Relaxed structures: CdBr2 on WSe2

In the stack, the two sheets are strained by up to about 3% to share a cell.

The stack (Br18Cd9Se26W13), relaxed in r2SCAN+rVV10:
66
Lattice="11.9334 0 0 5.9667 10.3346 0 0 0 24.0346" pbc="T T F"
Se 6.885 0.265 7.002
Se 3.672 1.06 7.002
Se 12.393 1.855 7.002
Se 9.179 2.65 7.002
Se 5.967 3.445 7.002
Se 2.754 4.24 7.002
Se 11.474 5.035 7.001
Se 8.261 5.83 7.002
Se 5.049 6.625 7.002
Se 13.77 7.42 7.001
Se 10.556 8.215 7
Se 7.344 9.009 7.002
Se 16.064 9.805 7.002
W 0 0 8.668
W 8.721 0.795 8.668
W 5.508 1.591 8.668
W 2.295 2.385 8.668
W 11.015 3.18 8.667
W 7.802 3.975 8.668
W 4.59 4.77 8.669
W 13.309 5.564 8.666
W 10.097 6.36 8.664
W 6.884 7.155 8.667
W 15.605 7.949 8.668
W 12.393 8.744 8.664
W 9.18 9.54 8.666
Se 6.886 0.262 10.331
Se 3.674 1.059 10.333
Se 12.392 1.856 10.335
Se 9.178 2.651 10.334
Se 5.967 3.445 10.337
Se 2.752 4.239 10.334
Se 11.471 5.037 10.328
Se 8.262 5.833 10.33
Se 5.048 6.625 10.335
Se 13.767 7.417 10.329
Se 10.559 8.214 10.324
Se 7.346 9.011 10.333
Se 16.064 9.803 10.335
Br 2.298 1.318 13.878
Br 6.275 1.321 13.879
Br 10.255 1.318 13.876
Br 4.289 4.763 13.877
Br 8.266 4.76 13.88
Br 12.247 4.762 13.882
Br 6.275 8.206 13.878
Br 10.252 8.208 13.886
Br 14.233 8.211 13.881
Cd 0.309 0.17 15.458
Cd 4.288 0.17 15.458
Cd 8.267 0.169 15.458
Cd 2.299 3.616 15.458
Cd 6.277 3.615 15.457
Cd 10.254 3.614 15.458
Cd 4.288 7.06 15.458
Cd 8.265 7.06 15.458
Cd 12.244 7.059 15.459
Br 4.288 2.467 17.036
Br 8.266 2.466 17.036
Br 12.243 2.466 17.036
Br 6.277 5.911 17.036
Br 10.255 5.911 17.035
Br 14.232 5.912 17.036
Br 8.266 9.357 17.036
Br 12.243 9.356 17.036
Br 16.221 9.357 17.037
